Relaxed surfaces of Ta24Se49Li5 (Cm)

Miller indices refer to the conventional cell with roughly a = 12.0 Å, b = 6.9 Å, c = 41.3 Å, beta = 92.0°. A slab's termination, or an adsorbate's site, needn't be the most stable one. Unless it was free, the lattice is the bulk crystal's, which may come from another functional.

A (001) slab (5 Li, 49 Se and 24 Ta atoms, net moment 0.4 μB), relaxed in r2SCAN+rVV10 with the first 57 atoms held:
78
Lattice="6.9257 0 0 -3.4615 5.9986 0 0 0 53.7561" pbc="T T F"
Li 3.642 1.897 12.522
Se 0.179 3.896 14.054
Se 1.882 0.881 14.179
Se 5.4 0.881 14.179
Se 3.641 3.928 14.179
Ta 3.641 1.897 15.802
Ta 0.178 2.019 15.803
Ta -1.447 4.835 15.803
Ta 1.804 4.835 15.803
Se 1.884 0.882 17.426
Se 5.398 0.882 17.426
Se 3.642 3.926 17.426
Se 0.179 3.896 17.551
Li 3.642 1.896 19.116
Se -3.282 5.895 20.683
Se -1.526 2.911 20.809
Se 1.885 2.911 20.809
Se 0.18 5.866 20.809
Ta 0.179 1.772 22.432
Ta 3.642 1.896 22.432
Ta -1.659 4.957 22.432
Ta 2.019 4.957 22.432
Se -1.526 2.911 24.055
Se 1.885 2.911 24.055
Se 0.18 5.866 24.055
Se -3.282 5.895 24.181
Li 3.643 1.896 25.747
Se 0.181 3.895 27.312
Se 1.886 0.881 27.438
Se 5.4 0.881 27.438
Se 3.643 3.925 27.438
Ta 3.643 1.896 29.061
Ta 0.18 2.02 29.061
Ta -1.443 4.833 29.061
Ta 1.805 4.833 29.061
Se 1.886 0.881 30.684
Se 5.4 0.881 30.684
Se 3.643 3.925 30.684
Se 0.181 3.895 30.81
Li 3.643 1.896 32.377
Se -3.283 5.895 33.942
Se -1.526 2.911 34.067
Se 1.886 2.91 34.067
Se 0.18 5.865 34.067
Ta 0.18 1.774 35.69
Ta 3.643 1.896 35.691
Ta -1.658 4.957 35.691
Ta 2.018 4.956 35.69
Se -1.525 2.911 37.313
Se 1.887 2.91 37.316
Se 0.181 5.864 37.313
Se -3.285 5.896 37.439
Li 3.672 1.879 38.997
Se 0.105 3.939 40.63
Se 1.843 0.893 40.651
Se 3.612 3.956 40.651
Se 5.332 0.92 40.764
Se -3.299 5.905 7.442
Se -1.549 2.912 7.547
Se 1.879 2.914 7.539
Se 0.168 5.885 7.547
Ta 0.173 1.805 9.172
Ta 3.62 1.909 9.155
Ta 1.987 4.947 9.172
Ta -1.653 4.954 9.171
Se -1.546 2.914 10.801
Se 1.877 2.916 10.809
Se 0.168 5.881 10.801
Se -3.298 5.904 10.907
Ta 0.252 2.019 42.313
Ta 3.461 2.001 42.323
Ta 1.842 4.771 42.313
Ta -1.586 4.915 42.356
Se 5.322 0.926 43.807
Se 1.855 0.916 44.018
Se 0.12 3.93 44.035
Se 3.598 3.934 44.018
Se 5.34 0.916 46.057

A (001) slab (5 Li, 49 Se and 24 Ta atoms, net moment 0.3 μB), relaxed in r2SCAN+rVV10 with the first 57 atoms held:
78
Lattice="6.9257 0 0 -3.4615 5.9986 0 0 0 54.3896" pbc="T T F"
Se 1.884 0.882 12.354
Se 5.398 0.882 12.354
Se 3.642 3.926 12.354
Se 0.179 3.896 12.479
Li 3.642 1.896 14.044
Se -3.282 5.895 15.611
Se -1.526 2.911 15.737
Se 1.885 2.911 15.737
Se 0.18 5.866 15.737
Ta 0.179 1.772 17.36
Ta 3.642 1.896 17.36
Ta -1.659 4.957 17.36
Ta 2.019 4.957 17.36
Se -1.526 2.911 18.983
Se 1.885 2.911 18.983
Se 0.18 5.866 18.983
Se -3.282 5.895 19.11
Li 3.643 1.896 20.675
Se 0.181 3.895 22.24
Se 1.886 0.881 22.366
Se 5.4 0.881 22.366
Se 3.643 3.925 22.366
Ta 3.643 1.896 23.989
Ta 0.18 2.02 23.989
Ta -1.443 4.833 23.989
Ta 1.805 4.833 23.989
Se 1.886 0.881 25.612
Se 5.4 0.881 25.612
Se 3.643 3.925 25.612
Se 0.181 3.895 25.739
Li 3.643 1.896 27.305
Se -3.283 5.895 28.87
Se -1.526 2.911 28.995
Se 1.886 2.91 28.996
Se 0.18 5.865 28.995
Ta 0.18 1.774 30.619
Ta 3.643 1.896 30.619
Ta -1.658 4.957 30.619
Ta 2.018 4.956 30.619
Se -1.525 2.911 32.241
Se 1.887 2.91 32.244
Se 0.181 5.864 32.241
Se -3.285 5.896 32.367
Li 3.672 1.879 33.925
Se 1.843 0.893 35.579
Se 0.105 3.939 35.558
Se 3.612 3.956 35.579
Se 5.332 0.92 35.692
Ta 0.237 2.012 37.251
Ta 3.479 1.99 37.26
Ta 1.84 4.788 37.251
Ta -1.582 4.913 37.285
Se 5.327 0.923 38.755
Se 1.856 0.91 38.946
Se 3.604 3.936 38.946
Se 0.118 3.931 38.967
Se 5.379 0.893 41.234
Li 3.641 1.897 7.706
Se 0.179 3.896 8.98
Se 1.88 0.88 9.102
Se 5.401 0.88 9.102
Se 3.642 3.93 9.102
Ta 3.641 1.897 10.748
Ta 0.178 2.025 10.739
Ta -1.443 4.833 10.739
Ta 1.8 4.832 10.739
Se 1.95 0.888 43.541
Se 0.23 3.867 43.541
Se 3.67 3.866 43.541
Se 5.412 0.874 43.735
Ta 1.95 2.874 45.21
Ta -1.513 3.003 45.247
Ta -3.131 5.808 45.246
Ta 0.107 5.808 45.247
Se 5.412 0.874 46.801
Se 1.949 0.904 46.92
Se 0.245 3.858 46.92
Se 3.656 3.858 46.92
